Relaxed structures from a DFT study of these cases:
- the reaction O-H* + SiMe3(NMe2) → O-SiMe3* + HNMe2 (SiMe3(NMe2) = (dimethylamino)trimethylsilane) on methylated amorphous SiO2 (a model of SiOCH), with 2.8 Si-CH3 and 1.4 OH per nm²
- (dimethylamino)trimethylsilane adsorbed on methylated amorphous SiO2 (a model of SiOCH), with 2.8 Si-CH3 and 1.4 OH per nm²

They can include metastable forms and reference structures, such as a clean host or a free molecule. Learned potentials proposed many of the starting structures, and made any amorphous part.

A slab (C9H35NO56Si30), relaxed in r2SCAN+rVV10 with the first 34 atoms held:
131
Lattice="12.0481 0 0 -0.1842 12.0409 0 0 0 32.5" pbc="T T F"
H 6.495 8.504 6
H 1.397 2.37 6.221
H 5.891 4.253 6.189
H 11.44 11.547 6.236
O 0.269 11.59 6.618
O 0.771 2.226 6.933
O 8.161 3.645 7.092
H 10.634 4.226 7.212
Si 6.606 3.958 7.436
Si 6.571 8.685 7.449
Si 0.771 0.764 7.654
O 7.192 10.182 7.744
H 2.94 4.14 7.884
Si 9.444 3.98 8.027
O 5.941 2.668 8.148
O 7.549 7.546 8.092
O 5.076 8.57 8.086
O 2.237 0.405 8.21
O 6.488 5.182 8.481
O 9.145 0.083 8.704
O 11.695 0.874 8.784
O 9.067 5.368 8.81
O 3.884 10.753 8.875
O 9.703 2.679 8.951
Si 7.654 6.183 8.968
Si 7.948 10.878 9
Si 3.326 0.06 9.346
Si 10.2 1.178 9.301
Si 4.285 9.267 9.312
O 8.806 9.659 9.647
O 2.968 8.441 9.835
O 6.863 11.426 10.101
O 5.329 9.28 10.562
O 2.308 11.819 10.685
Si 3.016 4.296 9.33
O 3.014 5.892 9.467
O 4.474 1.163 9.662
Si 5.368 2.514 9.67
O 4.384 3.745 9.991
O 1.802 3.595 10.147
O 7.306 6.462 10.517
Si 2.85 7.022 10.577
O 6.537 2.627 10.81
O 10.327 1.088 10.903
Si 9.199 9.483 11.214
O 1.406 6.79 11.284
O 11.728 3.261 11.539
O 10.675 10.029 11.488
O 4.133 7.032 11.583
Si 1.299 3.311 11.663
O 9.018 7.968 11.72
Si 7.091 11.47 11.714
Si 10.468 2.332 11.929
O 9.042 3.158 11.867
Si 4.969 8.4 11.917
Si 7.583 2.412 12.034
Si 7.674 7.091 11.951
Si 2.001 0.292 12.132
O 7.939 0.847 12.057
O 8.166 10.347 12.098
O 1.966 1.926 12.211
O 0.312 11.829 12.334
O 6.407 7.963 12.517
O 1.694 4.571 12.638
Si 1.164 6.116 12.746
O 5.859 11.281 12.743
Si 11.427 10.608 12.795
O 3.981 9.25 12.87
O 8.001 5.967 13.04
O 0.268 9.353 13.295
O 2.732 11.613 13.26
O 10.76 1.822 13.417
O 11.706 6.119 13.356
O 7.078 2.754 13.537
O 1.938 7.168 13.731
H 9.218 3.889 13.756
O 10.399 11.237 13.895
Si 3.354 10.281 13.955
Si 1.141 8.473 14.338
Si 5.958 11.257 14.408
Si 10.345 0.71 14.519
O 9.163 4.284 14.636
Si 8.506 5.78 14.577
H 7.059 9.12 14.674
H 8.268 10.398 14.723
O 8.777 0.998 14.829
O 6.227 0.732 14.942
Si 7.389 1.862 14.907
Si 11.311 6.469 14.934
O 2.269 9.492 14.88
O 9.723 6.811 14.95
C 7.263 10.128 15.038
O 4.526 10.722 14.951
H 6.227 5.537 15.448
O 0.079 7.84 15.385
C 7.122 6.086 15.745
H 6.88 7.151 15.739
O 11.265 0.937 15.802
H 11.438 4.151 15.764
H 0.88 5.059 16.082
C 11.837 5.118 16.067
H 7.221 10.116 16.129
C 7.242 2.786 16.485
H 6.369 3.438 16.483
H 9.861 9.317 16.482
H 11.321 0.29 16.573
H 8.128 3.374 16.712
H 7.38 5.809 16.767
H 0.297 9.837 17.018
H 1.298 11.292 17.008
H 11.506 5.325 17.087
H 8.685 0.062 17.302
H 7.097 2.045 17.275
C 9.828 9.121 17.555
C 0.609 10.694 17.612
H 10.589 8.368 17.772
H 8.853 8.676 17.774
N 11.496 11.504 17.985
H 0.728 1.248 18.171
C 8.615 11.823 18.351
H 1.161 10.328 18.489
Si 10.059 10.662 18.572
H 7.687 11.341 18.673
C 0.048 0.631 18.765
H 8.905 0.701 18.931
H 11.231 1.244 19.02
H 0.562 0.347 19.693
C 10.253 10.219 20.38
H 11.126 9.582 20.544
H 9.377 9.675 20.742
H 10.367 11.107 21.006

A slab (C9H35NO56Si30), relaxed in r2SCAN+rVV10 with the first 34 atoms held:
131
Lattice="12.0481 0 0 -0.1842 12.0409 0 0 0 32.5" pbc="T T F"
H 6.495 8.504 6
H 1.397 2.37 6.221
H 5.891 4.253 6.189
H 11.44 11.547 6.236
O 0.269 11.59 6.618
O 0.771 2.226 6.933
O 8.161 3.645 7.092
H 10.634 4.226 7.212
Si 6.606 3.958 7.436
Si 6.571 8.685 7.449
Si 0.771 0.764 7.654
O 7.192 10.182 7.744
H 2.94 4.14 7.884
Si 9.444 3.98 8.027
O 5.941 2.668 8.148
O 7.549 7.546 8.092
O 5.076 8.57 8.086
O 2.237 0.405 8.21
O 6.488 5.182 8.481
O 9.145 0.083 8.704
O 11.695 0.874 8.784
O 9.067 5.368 8.81
O 3.884 10.753 8.875
O 9.703 2.679 8.951
Si 7.654 6.183 8.968
Si 7.948 10.878 9
Si 3.326 0.06 9.346
Si 10.2 1.178 9.301
Si 4.285 9.267 9.312
O 8.806 9.659 9.647
O 2.968 8.441 9.835
O 6.863 11.426 10.101
O 5.329 9.28 10.562
O 2.308 11.819 10.685
Si 3.015 4.297 9.329
O 3.012 5.892 9.465
O 4.472 1.164 9.661
Si 5.365 2.515 9.67
O 4.384 3.747 9.989
O 1.803 3.594 10.145
O 7.307 6.462 10.517
Si 2.848 7.022 10.576
O 6.53 2.627 10.813
O 10.323 1.088 10.902
Si 9.199 9.485 11.216
O 1.403 6.79 11.28
O 11.724 3.265 11.526
O 10.672 10.036 11.5
O 4.133 7.031 11.582
Si 1.294 3.311 11.659
O 9.018 7.97 11.719
Si 7.091 11.471 11.714
Si 10.46 2.342 11.917
O 9.033 3.165 11.853
Si 4.968 8.399 11.916
Si 7.578 2.414 12.035
Si 7.676 7.092 11.952
Si 2.001 0.292 12.132
O 7.935 0.849 12.057
O 8.166 10.349 12.099
O 1.962 1.926 12.21
O 0.314 11.828 12.336
O 6.407 7.961 12.518
O 1.687 4.571 12.635
Si 1.158 6.116 12.742
O 5.86 11.276 12.746
Si 11.425 10.614 12.807
O 3.977 9.248 12.867
O 8.009 5.969 13.04
O 0.259 9.355 13.311
O 2.733 11.613 13.262
O 10.745 1.838 13.404
O 11.7 6.119 13.352
O 7.08 2.754 13.542
O 1.934 7.168 13.726
H 9.222 3.88 13.752
O 10.411 11.256 13.913
Si 3.354 10.279 13.955
Si 1.136 8.467 14.343
Si 5.963 11.252 14.41
Si 10.349 0.734 14.521
O 9.17 4.277 14.631
Si 8.509 5.771 14.578
H 7.071 9.12 14.693
H 8.277 10.402 14.727
O 8.779 0.997 14.833
O 6.225 0.729 14.942
Si 7.391 1.856 14.909
Si 11.313 6.455 14.936
O 2.268 9.488 14.882
O 4.531 10.71 14.95
O 9.725 6.797 14.969
C 7.273 10.132 15.046
H 6.233 5.482 15.43
O 0.082 7.822 15.391
H 11.448 4.128 15.736
C 7.109 6.058 15.732
H 6.838 7.115 15.713
O 11.278 1.018 15.782
C 11.849 5.091 16.049
H 0.892 5.032 16.056
H 7.234 10.129 16.139
H 2.031 0.622 16.2
C 7.255 2.767 16.498
H 6.355 3.38 16.536
H 11.441 0.401 16.573
H 8.123 3.387 16.702
H 7.362 5.798 16.761
H 10.921 9.936 16.762
H 0.625 10.137 16.842
H 2.649 11.307 17.003
H 11.526 5.284 17.075
C 2.442 0.274 17.151
H 7.17 2.011 17.283
H 3.295 0.913 17.394
C 11.752 10.214 17.418
H 0.177 2.563 17.932
N 11.577 11.582 17.905
H 9.494 11.392 18.074
H 11.794 9.48 18.235
Si 1.161 0.373 18.497
C 10.348 11.71 18.682
C 0.673 2.145 18.811
H 10.37 0.709 18.967
H 1.566 2.745 19.006
H 10.359 11.093 19.591
H 0.011 2.26 19.671
H 1.87 10.565 19.899
C 1.599 11.61 20.067
H 2.675 0.081 20.438
H 0.85 11.639 20.862

A slab (C9H35NO56Si30), relaxed in r2SCAN+rVV10 with the first 34 atoms held:
131
Lattice="12.0481 0 0 -0.1842 12.0409 0 0 0 32.5" pbc="T T F"
H 6.495 8.504 6
H 1.397 2.37 6.221
H 5.891 4.253 6.189
H 11.44 11.547 6.236
O 0.269 11.59 6.618
O 0.771 2.226 6.933
O 8.161 3.645 7.092
H 10.634 4.226 7.212
Si 6.606 3.958 7.436
Si 6.571 8.685 7.449
Si 0.771 0.764 7.654
O 7.192 10.182 7.744
H 2.94 4.14 7.884
Si 9.444 3.98 8.027
O 5.941 2.668 8.148
O 7.549 7.546 8.092
O 5.076 8.57 8.086
O 2.237 0.405 8.21
O 6.488 5.182 8.481
O 9.145 0.083 8.704
O 11.695 0.874 8.784
O 9.067 5.368 8.81
O 3.884 10.753 8.875
O 9.703 2.679 8.951
Si 7.654 6.183 8.968
Si 7.948 10.878 9
Si 3.326 0.06 9.346
Si 10.2 1.178 9.301
Si 4.285 9.267 9.312
O 8.806 9.659 9.647
O 2.968 8.441 9.835
O 6.863 11.426 10.101
O 5.329 9.28 10.562
O 2.308 11.819 10.685
Si 3.014 4.299 9.332
O 3.011 5.893 9.478
O 4.474 1.164 9.665
Si 5.369 2.516 9.672
O 4.381 3.744 9.992
O 1.799 3.597 10.149
O 7.3 6.467 10.515
Si 2.844 7.027 10.586
O 6.539 2.642 10.813
O 10.338 1.083 10.902
Si 9.205 9.477 11.21
O 1.402 6.794 11.296
O 10.692 10.008 11.459
O 11.734 3.253 11.564
O 4.126 7.042 11.596
Si 1.303 3.316 11.667
O 9.013 7.966 11.721
Si 7.102 11.471 11.714
Si 10.479 2.315 11.942
O 9.06 3.154 11.873
Si 4.963 8.411 11.921
O 7.952 0.852 12.02
Si 7.595 2.414 12.028
Si 7.661 7.099 11.951
Si 2.008 0.299 12.13
O 8.187 10.356 12.097
O 1.976 1.933 12.218
O 0.319 11.832 12.319
O 6.403 7.981 12.517
O 1.693 4.577 12.641
Si 1.161 6.124 12.762
Si 11.458 10.583 12.758
O 5.881 11.293 12.76
O 3.981 9.271 12.87
O 7.96 5.972 13.043
O 0.325 9.342 13.237
O 2.736 11.635 13.269
O 10.772 1.777 13.426
O 11.712 6.114 13.384
O 7.11 2.737 13.541
H 9.215 3.937 13.7
O 1.947 7.169 13.744
O 10.433 11.19 13.869
Si 3.356 10.296 13.962
H 3.56 4.058 14.084
H 4.296 2.468 14.24
Si 1.152 8.484 14.336
Si 5.967 11.262 14.427
Si 10.306 0.638 14.487
O 9.201 4.32 14.587
Si 8.509 5.802 14.569
O 8.739 0.881 14.74
C 4.173 3.433 14.737
H 6.986 9.103 14.733
H 8.254 10.321 14.727
H 5.159 3.89 14.803
Si 7.417 1.829 14.9
Si 11.288 6.515 14.947
O 9.703 6.869 14.906
O 2.27 9.509 14.884
O 6.213 0.743 14.964
O 4.523 10.742 14.957
C 7.245 10.109 15.066
H 1.165 2.706 15.183
O 0.064 7.885 15.367
H 6.259 5.528 15.537
H 3.721 5.926 15.545
H 1.977 1.215 15.731
C 7.167 6.074 15.791
H 6.92 7.138 15.816
O 11.039 0.819 15.908
H 11.971 1.062 15.931
H 11.269 4.258 15.921
C 1.723 2.246 16.003
H 0.776 5.073 16.199
C 11.739 5.212 16.157
H 7.226 10.124 16.159
Si 3.32 3.169 16.368
C 7.477 2.735 16.49
H 8.441 3.218 16.63
H 6.688 3.476 16.589
C 3.405 5.997 16.585
H 2.566 6.707 16.628
H 7.477 5.787 16.797
H 1.093 2.238 16.898
H 4.655 1.194 17.043
N 3.011 4.704 17.1
H 11.414 5.521 17.154
H 4.229 6.437 17.167
H 7.338 1.992 17.28
C 4.237 2.059 17.566
H 5.05 2.574 18.079
H 3.555 1.679 18.33
C 2.533 4.775 18.465
H 1.673 5.453 18.547
H 2.214 3.793 18.819
H 3.309 5.143 19.153

A slab (C9H35NO56Si30), relaxed in r2SCAN+rVV10 with the first 34 atoms held:
131
Lattice="12.0481 0 0 -0.1842 12.0409 0 0 0 32.5" pbc="T T F"
H 6.495 8.504 6
H 1.397 2.37 6.221
H 5.891 4.253 6.189
H 11.44 11.547 6.236
O 0.269 11.59 6.618
O 0.771 2.226 6.933
O 8.161 3.645 7.092
H 10.634 4.226 7.212
Si 6.606 3.958 7.436
Si 6.571 8.685 7.449
Si 0.771 0.764 7.654
O 7.192 10.182 7.744
H 2.94 4.14 7.884
Si 9.444 3.98 8.027
O 5.941 2.668 8.148
O 7.549 7.546 8.092
O 5.076 8.57 8.086
O 2.237 0.405 8.21
O 6.488 5.182 8.481
O 9.145 0.083 8.704
O 11.695 0.874 8.784
O 9.067 5.368 8.81
O 3.884 10.753 8.875
O 9.703 2.679 8.951
Si 7.654 6.183 8.968
Si 7.948 10.878 9
Si 3.326 0.06 9.346
Si 10.2 1.178 9.301
Si 4.285 9.267 9.312
O 8.806 9.659 9.647
O 2.968 8.441 9.835
O 6.863 11.426 10.101
O 5.329 9.28 10.562
O 2.308 11.819 10.685
Si 3.01 4.293 9.331
O 3 5.887 9.473
O 4.474 1.164 9.664
Si 5.367 2.517 9.67
O 4.38 3.745 9.991
O 1.799 3.58 10.146
O 7.31 6.464 10.517
Si 2.849 7.024 10.581
O 6.538 2.64 10.808
O 10.326 1.082 10.904
Si 9.204 9.485 11.213
O 1.409 6.8 11.296
O 10.683 10.031 11.482
O 11.732 3.242 11.559
O 4.139 7.029 11.578
Si 1.302 3.306 11.666
O 9.023 7.972 11.719
Si 7.092 11.472 11.716
Si 10.471 2.315 11.942
O 9.049 3.15 11.884
Si 4.975 8.396 11.916
O 7.932 0.854 12.045
Si 7.578 2.418 12.036
Si 7.68 7.094 11.952
Si 2.011 0.288 12.133
O 8.179 10.358 12.098
O 1.978 1.924 12.225
O 0.322 11.829 12.345
O 6.415 7.968 12.515
O 1.693 4.573 12.629
Si 1.164 6.118 12.755
Si 11.444 10.594 12.789
O 5.868 11.285 12.755
O 3.992 9.235 12.881
O 8.002 5.969 13.038
O 2.753 11.598 13.239
O 0.289 9.341 13.278
O 10.765 1.785 13.428
O 11.709 6.119 13.364
O 7.063 2.761 13.536
H 9.217 3.909 13.706
O 1.946 7.162 13.745
O 10.427 11.22 13.903
Si 3.361 10.27 13.957
Si 1.145 8.469 14.348
Si 5.956 11.272 14.423
Si 10.286 0.673 14.508
H 3.393 3.123 14.487
O 9.184 4.283 14.597
H 3.59 4.872 14.59
Si 8.519 5.777 14.574
H 8.257 10.356 14.699
O 8.728 0.959 14.776
H 6.997 9.131 14.782
O 6.183 0.759 14.947
Si 7.37 1.866 14.905
Si 11.314 6.473 14.946
O 2.269 9.496 14.882
O 9.726 6.814 14.95
O 4.523 10.729 14.956
H 4.891 3.805 15.127
C 3.798 3.926 15.102
C 7.258 10.151 15.071
H 3.101 0.921 15.335
H 1.512 1.679 15.255
O 0.076 7.848 15.387
H 6.248 5.51 15.46
H 11.33 4.19 15.846
C 7.143 6.056 15.755
H 6.897 7.12 15.775
O 11.024 0.876 15.93
C 2.249 1.239 15.936
H 11.969 0.721 15.992
H 0.867 4.964 16.024
C 11.833 5.128 16.08
H 7.268 10.205 16.163
H 1.845 0.332 16.401
N 3.19 3.932 16.42
C 7.353 2.758 16.506
H 6.466 3.377 16.638
H 8.243 3.365 16.643
H 3.271 6.019 16.647
H 7.413 5.763 16.77
H 11.6 5.4 17.113
Si 2.792 2.458 17.245
C 3.559 5.107 17.186
H 7.334 1.991 17.285
H 4.642 5.172 17.379
H 4.987 1.328 17.457
H 0.515 3.144 17.966
H 3.048 5.116 18.15
C 4.234 1.688 18.161
C 1.414 2.779 18.465
H 3.902 0.833 18.755
H 4.716 2.395 18.843
H 1.157 1.85 18.981
H 1.692 3.504 19.233

A slab (C9H35NO56Si30), relaxed in r2SCAN+rVV10 with the first 34 atoms held:
131
Lattice="12.0481 0 0 -0.1842 12.0409 0 0 0 32.5" pbc="T T F"
H 6.495 8.504 6
H 1.397 2.37 6.221
H 5.891 4.253 6.189
H 11.44 11.547 6.236
O 0.269 11.59 6.618
O 0.771 2.226 6.933
O 8.161 3.645 7.092
H 10.634 4.226 7.212
Si 6.606 3.958 7.436
Si 6.571 8.685 7.449
Si 0.771 0.764 7.654
O 7.192 10.182 7.744
H 2.94 4.14 7.884
Si 9.444 3.98 8.027
O 5.941 2.668 8.148
O 7.549 7.546 8.092
O 5.076 8.57 8.086
O 2.237 0.405 8.21
O 6.488 5.182 8.481
O 9.145 0.083 8.704
O 11.695 0.874 8.784
O 9.067 5.368 8.81
O 3.884 10.753 8.875
O 9.703 2.679 8.951
Si 7.654 6.183 8.968
Si 7.948 10.878 9
Si 3.326 0.06 9.346
Si 10.2 1.178 9.301
Si 4.285 9.267 9.312
O 8.806 9.659 9.647
O 2.968 8.441 9.835
O 6.863 11.426 10.101
O 5.329 9.28 10.562
O 2.308 11.819 10.685
Si 3.017 4.297 9.328
O 3.015 5.892 9.464
O 4.472 1.164 9.661
Si 5.366 2.515 9.67
O 4.385 3.747 9.989
O 1.804 3.593 10.143
O 7.307 6.461 10.518
Si 2.848 7.022 10.576
O 6.53 2.626 10.813
O 10.324 1.089 10.902
Si 9.198 9.484 11.215
O 1.402 6.788 11.277
O 11.724 3.268 11.523
O 10.672 10.034 11.498
O 4.131 7.032 11.583
Si 1.295 3.311 11.657
O 9.018 7.969 11.719
Si 7.09 11.471 11.715
Si 10.462 2.344 11.915
O 9.033 3.165 11.853
Si 4.967 8.399 11.917
Si 7.579 2.413 12.035
Si 7.675 7.091 11.952
Si 2 0.292 12.132
O 7.936 0.848 12.058
O 8.165 10.347 12.099
O 1.96 1.926 12.209
O 0.313 11.826 12.335
O 6.406 7.96 12.517
O 1.69 4.57 12.633
Si 1.159 6.114 12.739
O 5.86 11.278 12.746
Si 11.422 10.615 12.806
O 3.979 9.249 12.87
O 8.009 5.969 13.04
O 0.253 9.355 13.316
O 2.731 11.612 13.262
O 10.749 1.843 13.403
O 11.701 6.114 13.351
O 7.08 2.754 13.542
O 1.934 7.17 13.72
H 9.22 3.88 13.753
O 10.404 11.26 13.905
Si 3.352 10.279 13.957
Si 1.135 8.465 14.342
Si 5.961 11.253 14.411
Si 10.351 0.738 14.517
O 9.166 4.276 14.632
Si 8.508 5.771 14.578
H 7.076 9.121 14.677
H 8.274 10.409 14.737
O 8.782 1.002 14.836
O 6.228 0.729 14.943
Si 7.393 1.859 14.91
Si 11.315 6.448 14.935
O 2.266 9.487 14.882
O 9.727 6.795 14.968
C 7.27 10.13 15.045
O 4.527 10.715 14.952
H 6.231 5.495 15.431
O 0.087 7.813 15.391
H 11.443 4.121 15.742
C 7.111 6.063 15.735
H 6.848 7.123 15.719
O 11.287 1.009 15.777
C 11.848 5.085 16.049
H 0.891 5.022 16.053
H 7.221 10.113 16.137
H 1.977 0.578 16.455
C 7.254 2.77 16.498
H 6.36 3.393 16.53
H 11.376 0.386 16.575
H 10.731 9.967 16.56
H 8.126 3.381 16.708
H 7.363 5.798 16.762
H 0.427 10.069 16.81
H 11.53 5.284 17.076
H 2.463 11.144 17.161
H 7.155 2.015 17.282
C 11.51 10.151 17.307
C 2.297 0.111 17.39
H 3.159 0.673 17.76
H 9.26 11.423 17.839
N 11.357 11.487 17.883
H 11.443 9.357 18.063
H 0.099 2.436 18.211
Si 0.925 0.15 18.647
C 10.067 11.627 18.551
H 10.121 0.604 18.918
C 0.493 1.91 19.085
H 1.39 2.439 19.416
H 9.953 10.93 19.393
H 11.807 1.982 19.891
H 1.446 10.183 19.928
C 1.209 11.221 20.176
H 2.091 11.65 20.658
H 0.403 11.214 20.913

A slab (C9H35NO56Si30), relaxed in r2SCAN+rVV10 with the first 34 atoms held:
131
Lattice="12.0481 0 0 -0.1842 12.0409 0 0 0 32.5" pbc="T T F"
H 6.495 8.504 6
H 1.397 2.37 6.221
H 5.891 4.253 6.189
H 11.44 11.547 6.236
O 0.269 11.59 6.618
O 0.771 2.226 6.933
O 8.161 3.645 7.092
H 10.634 4.226 7.212
Si 6.606 3.958 7.436
Si 6.571 8.685 7.449
Si 0.771 0.764 7.654
O 7.192 10.182 7.744
H 2.94 4.14 7.884
Si 9.444 3.98 8.027
O 5.941 2.668 8.148
O 7.549 7.546 8.092
O 5.076 8.57 8.086
O 2.237 0.405 8.21
O 6.488 5.182 8.481
O 9.145 0.083 8.704
O 11.695 0.874 8.784
O 9.067 5.368 8.81
O 3.884 10.753 8.875
O 9.703 2.679 8.951
Si 7.654 6.183 8.968
Si 7.948 10.878 9
Si 3.326 0.06 9.346
Si 10.2 1.178 9.301
Si 4.285 9.267 9.312
O 8.806 9.659 9.647
O 2.968 8.441 9.835
O 6.863 11.426 10.101
O 5.329 9.28 10.562
O 2.308 11.819 10.685
Si 3.018 4.302 9.33
O 3.016 5.896 9.468
O 4.473 1.164 9.663
Si 5.368 2.515 9.671
O 4.384 3.745 9.991
O 1.802 3.607 10.151
O 7.3 6.47 10.512
Si 2.851 7.024 10.583
O 6.537 2.63 10.811
O 10.33 1.089 10.903
Si 9.201 9.483 11.214
O 1.413 6.783 11.299
O 11.732 3.265 11.545
O 10.677 10.032 11.49
O 4.137 7.035 11.585
Si 1.303 3.317 11.666
O 9.017 7.968 11.718
Si 7.092 11.47 11.715
Si 10.473 2.333 11.928
O 9.046 3.155 11.871
Si 7.669 7.096 11.948
Si 4.969 8.404 11.92
Si 7.581 2.414 12.038
Si 2.007 0.292 12.131
O 7.937 0.849 12.056
O 8.174 10.353 12.097
O 1.97 1.927 12.204
O 0.319 11.829 12.341
O 6.41 7.974 12.518
O 1.701 4.567 12.654
O 5.863 11.275 12.746
Si 1.17 6.116 12.767
Si 11.434 10.605 12.796
O 3.981 9.249 12.875
O 7.982 5.959 13.024
O 0.271 9.35 13.295
O 2.741 11.614 13.255
O 10.774 1.814 13.415
O 11.715 6.105 13.381
O 7.078 2.762 13.54
H 9.22 3.906 13.7
O 1.942 7.174 13.746
O 10.419 11.248 13.902
Si 3.356 10.282 13.96
Si 1.137 8.477 14.355
Si 5.963 11.259 14.414
Si 10.316 0.71 14.509
O 9.195 4.291 14.586
Si 8.508 5.775 14.555
H 8.267 10.372 14.701
O 8.766 0.995 14.821
H 3.149 2.107 14.782
H 7.033 9.119 14.754
O 6.217 0.743 14.93
Si 7.382 1.871 14.914
Si 11.285 6.486 14.946
O 9.7 6.839 14.913
O 2.262 9.506 14.885
O 4.526 10.729 14.954
C 7.268 10.141 15.058
H 1.508 2.609 15.196
H 2.963 4.62 15.196
O 0.069 7.844 15.391
C 2.37 2.033 15.544
H 6.325 5.306 15.534
H 2.096 0.972 15.591
H 4.236 5.707 15.748
C 7.13 6.01 15.741
H 6.731 7.023 15.652
O 11.122 0.924 15.893
H 0.029 1.018 15.863
H 11.21 4.218 15.903
H 0.751 4.976 16.114
C 3.396 5.087 16.082
C 11.723 5.15 16.13
H 7.265 10.184 16.15
C 7.265 2.769 16.504
H 2.654 5.778 16.512
H 6.301 3.276 16.601
H 8.077 3.473 16.66
H 7.455 5.869 16.773
N 3.842 4.082 17.03
H 4.934 1.028 17.103
H 11.461 5.458 17.145
Si 3.003 2.568 17.223
H 7.312 2.008 17.287
C 4.187 1.273 17.859
H 5.254 5.34 17.951
H 3.639 0.356 18.091
H 0.814 3.411 18.09
C 4.41 4.694 18.219
C 1.563 2.688 18.419
H 1.062 1.722 18.527
H 4.705 1.581 18.769
H 3.682 5.316 18.764
H 4.783 3.932 18.906
H 1.9 2.988 19.415

A slab (C7H28O56Si30), relaxed in r2SCAN+rVV10 with the first 34 atoms held:
121
Lattice="12.0481 0 0 -0.1842 12.0409 0 0 0 32.5" pbc="T T F"
H 6.495 8.504 6
H 1.397 2.37 6.221
H 5.891 4.253 6.189
H 11.44 11.547 6.236
O 0.269 11.591 6.618
O 0.771 2.226 6.933
O 8.161 3.645 7.092
H 10.633 4.226 7.212
Si 6.606 3.958 7.436
Si 6.571 8.685 7.449
Si 0.771 0.764 7.654
O 7.192 10.182 7.744
H 2.94 4.14 7.884
Si 9.444 3.98 8.027
O 5.941 2.668 8.148
O 7.549 7.546 8.092
O 5.076 8.57 8.086
O 2.237 0.405 8.21
O 6.488 5.182 8.481
O 9.145 0.083 8.704
O 11.695 0.874 8.784
O 9.067 5.368 8.81
O 3.884 10.753 8.875
O 9.703 2.679 8.951
Si 7.654 6.183 8.968
Si 7.948 10.878 9.001
Si 3.326 0.06 9.347
Si 10.2 1.178 9.301
Si 4.285 9.267 9.312
O 8.806 9.659 9.647
O 2.968 8.441 9.835
O 6.863 11.426 10.101
O 5.329 9.28 10.562
O 2.308 11.819 10.685
Si 3.016 4.298 9.33
O 3.011 5.893 9.469
O 4.472 1.164 9.661
Si 5.367 2.514 9.669
O 4.386 3.747 9.989
O 1.804 3.595 10.148
O 7.306 6.462 10.517
Si 2.848 7.024 10.58
O 6.536 2.624 10.809
O 10.325 1.089 10.903
Si 9.202 9.482 11.213
O 1.404 6.792 11.288
O 11.728 3.266 11.534
O 10.679 10.029 11.484
O 4.133 7.032 11.583
Si 1.299 3.315 11.664
O 9.019 7.967 11.718
Si 7.093 11.468 11.715
Si 10.467 2.34 11.921
O 9.038 3.16 11.863
Si 4.968 8.401 11.917
Si 7.58 2.412 12.034
Si 7.675 7.091 11.951
Si 2.003 0.293 12.133
O 7.937 0.847 12.062
O 8.173 10.349 12.097
O 1.964 1.927 12.213
O 0.314 11.83 12.335
O 6.408 7.964 12.517
O 1.691 4.574 12.639
O 5.863 11.272 12.744
Si 1.158 6.119 12.751
Si 11.427 10.61 12.792
O 3.978 9.249 12.868
O 8.004 5.965 13.036
O 0.259 9.358 13.307
O 2.735 11.615 13.261
O 10.758 1.831 13.411
O 11.701 6.114 13.362
O 7.075 2.758 13.537
O 1.929 7.174 13.736
H 9.214 3.887 13.752
O 10.392 11.252 13.881
Si 3.354 10.28 13.956
Si 1.132 8.476 14.352
Si 5.963 11.25 14.409
Si 10.328 0.716 14.499
O 9.161 4.278 14.634
Si 8.501 5.774 14.577
H 7.071 9.121 14.691
H 8.277 10.399 14.729
O 8.779 1.019 14.845
O 6.227 0.73 14.933
Si 7.379 1.868 14.909
Si 11.305 6.467 14.941
O 2.266 9.496 14.881
O 4.53 10.716 14.949
O 9.715 6.804 14.96
C 7.273 10.132 15.047
H 6.223 5.493 15.428
O 0.069 7.836 15.39
C 7.1 6.067 15.728
H 6.832 7.126 15.703
O 11.247 0.903 15.791
H 11.413 4.154 15.785
H 0.872 5.044 16.079
C 11.829 5.117 16.076
H 7.233 10.126 16.139
C 7.217 2.786 16.489
H 6.312 3.393 16.502
H 8.074 3.417 16.704
H 7.349 5.814 16.759
H 11.118 10.053 16.833
H 0.758 10.563 16.831
H 11.515 5.343 17.098
H 7.122 2.038 17.28
C 11.849 10.685 17.344
Si 11.502 0.425 17.355
H 1.698 1.441 17.439
H 9.105 0.041 17.846
C 0.783 1.534 18.029
H 0.472 2.58 18
C 9.905 0.639 18.291
H 9.582 1.683 18.284
H -0.08 10.296 18.358
H 1.027 1.283 19.064
H 10.012 0.329 19.333
